Relaxed surfaces of CaRbBaSH3 (P4/nmm)

Miller indices refer to the conventional cell with roughly a = 4.5 Å, c = 15.8 Å. A slab's termination, or an adsorbate's site, needn't be the most stable one. Unless it was free, the lattice is the bulk crystal's, which may come from another functional.

A (001) slab (2 Ba, 2 Ca, 6 H, 2 Rb and 2 S atoms), relaxed in r2SCAN:
14
Lattice="4.5133 0 0 0 4.5133 0 0 0 28.7967" pbc="T T F"
H 3.385 3.385 7.952
Rb 1.128 1.128 8.067
H 3.385 1.128 10.284
H 1.128 3.385 10.284
Ca 3.385 3.385 10.253
Ba 1.128 1.128 12.689
S 3.385 3.385 12.993
S 1.128 1.128 15.803
Ba 3.385 3.385 16.108
Ca 1.128 1.128 18.544
H 3.385 1.128 18.512
H 1.128 3.385 18.512
Rb 3.385 3.385 20.73
H 1.128 1.128 20.844
